Relaxed structures from a DFT study of the reaction Cl* + H* → HCl(g) (recombinative desorption) at neighbouring atoms of two dimers in one row (Si-Cl and Sn-H) on otherwise clean Si(001)-2×1

They can include metastable forms and reference structures, such as a clean host or a free molecule. Learned potentials proposed many of the starting structures, and made any amorphous part.

A slab (ClH33Si111Sn), relaxed in r2SCAN+rVV10 with the first 64 atoms held:
146
Lattice="15.3748 0 0 0 15.3748 0 0 0 22.5" pbc="T T F"
H 1.922 0.789 6
H 5.766 0.789 6
H 9.609 0.789 6
H 13.453 0.789 6
H 1.922 3.055 6
H 5.766 3.055 6
H 9.609 3.055 6
H 13.453 3.055 6
H 1.922 4.633 6
H 5.766 4.633 6
H 9.609 4.633 6
H 13.453 4.633 6
H 1.922 6.899 6
H 5.766 6.899 6
H 9.609 6.899 6
H 13.453 6.899 6
H 1.922 8.476 6
H 5.766 8.476 6
H 9.609 8.476 6
H 13.453 8.476 6
H 1.922 10.742 6
H 5.766 10.742 6
H 9.609 10.742 6
H 13.453 10.742 6
H 1.922 12.32 6
H 5.766 12.32 6
H 9.609 12.32 6
H 13.453 12.32 6
H 1.922 14.586 6
H 5.766 14.586 6
H 9.609 14.586 6
H 13.453 14.586 6
Si 1.922 1.922 6.968
Si 5.766 1.922 6.968
Si 9.609 1.922 6.968
Si 13.453 1.922 6.968
Si 1.922 5.766 6.968
Si 5.766 5.766 6.968
Si 9.609 5.766 6.968
Si 13.453 5.766 6.968
Si 1.922 9.609 6.968
Si 5.766 9.609 6.968
Si 9.609 9.609 6.968
Si 13.453 9.609 6.968
Si 1.922 13.453 6.968
Si 5.766 13.453 6.968
Si 9.609 13.453 6.968
Si 13.453 13.453 6.968
Si 0 1.922 8.327
Si 3.844 1.922 8.327
Si 7.687 1.922 8.327
Si 11.531 1.922 8.327
Si 0 5.766 8.327
Si 3.844 5.766 8.327
Si 7.687 5.766 8.327
Si 11.531 5.766 8.327
Si 0 9.609 8.327
Si 3.844 9.609 8.327
Si 7.687 9.609 8.327
Si 11.531 9.609 8.327
Si 0 13.453 8.327
Si 3.844 13.453 8.327
Si 7.687 13.453 8.327
Si 11.531 13.453 8.327
Si 3.861 0.002 9.683
Si 11.543 0 9.688
Si 15.317 0.003 9.675
Si 3.899 3.841 9.674
Si 7.67 3.843 9.683
Si 11.59 3.845 9.684
Si 15.355 3.843 9.685
Si 3.86 7.685 9.679
Si 7.646 7.692 9.692
Si 11.556 7.689 9.683
Si 15.319 7.685 9.676
Si 3.905 11.533 9.681
Si 7.667 11.53 9.689
Si 11.574 11.529 9.695
Si 15.355 11.531 9.683
Si 7.632 15.373 9.689
Si 1.892 0.001 10.938
Si 1.95 3.843 10.939
Si 9.634 3.851 10.947
Si 1.895 7.685 10.939
Si 1.95 11.532 10.938
Si 9.607 7.713 10.963
Si 9.619 11.526 10.975
Si 9.584 15.364 10.965
Si 5.736 0.002 11.138
Si 13.432 0.011 11.125
Si 5.782 3.831 11.123
Si 13.479 3.844 11.142
Si 5.738 7.681 11.124
Si 13.439 7.677 11.129
Si 5.787 11.539 11.142
Si 13.475 11.53 11.136
Si 1.921 1.922 12.266
Si 9.611 1.928 12.277
Si 1.923 5.764 12.267
Si 9.648 5.781 12.262
Si 1.923 9.609 12.262
Si 9.606 9.616 12.322
Si 9.566 13.444 12.302
Si 1.921 13.454 12.264
Si 5.761 1.925 12.549
Si 13.455 1.921 12.549
Si 5.74 5.749 12.517
Si 13.456 5.762 12.549
Si 5.739 9.598 12.525
Si 13.478 9.598 12.528
Si 13.474 13.468 12.522
Si 5.761 13.467 12.553
Si 7.78 5.753 13.728
Si 0.107 1.813 13.803
Si 7.787 1.83 13.811
Si 3.734 2.029 13.804
Si 11.432 2.031 13.81
Si 3.735 5.651 13.804
Si 11.428 5.687 13.795
Si 0.108 5.871 13.8
Si 0.114 9.495 13.798
Si 7.75 9.52 13.765
Si 11.472 9.612 13.79
Si 3.732 9.716 13.798
Si 3.733 13.349 13.799
Si 11.454 13.422 13.769
Si 0.109 13.565 13.8
Si 7.774 13.602 13.81
Si 2.848 0.001 14.538
Si 10.499 0.031 14.538
Si 0.992 3.842 14.536
Si 8.739 3.805 14.531
Si 2.858 7.684 14.536
Si 0.987 11.53 14.53
Si 10.826 7.658 14.905
Si 8.436 7.629 14.951
Si 10.945 11.526 15.035
Sn 8.323 11.54 15.244
Si 0.624 0.001 15.266
Si 8.283 0.032 15.257
Si 3.216 3.841 15.267
Si 10.951 3.857 15.252
Si 0.634 7.682 15.261
Si 3.211 11.533 15.256
Cl 7.659 7.611 16.88
H 7.74 11.517 16.853
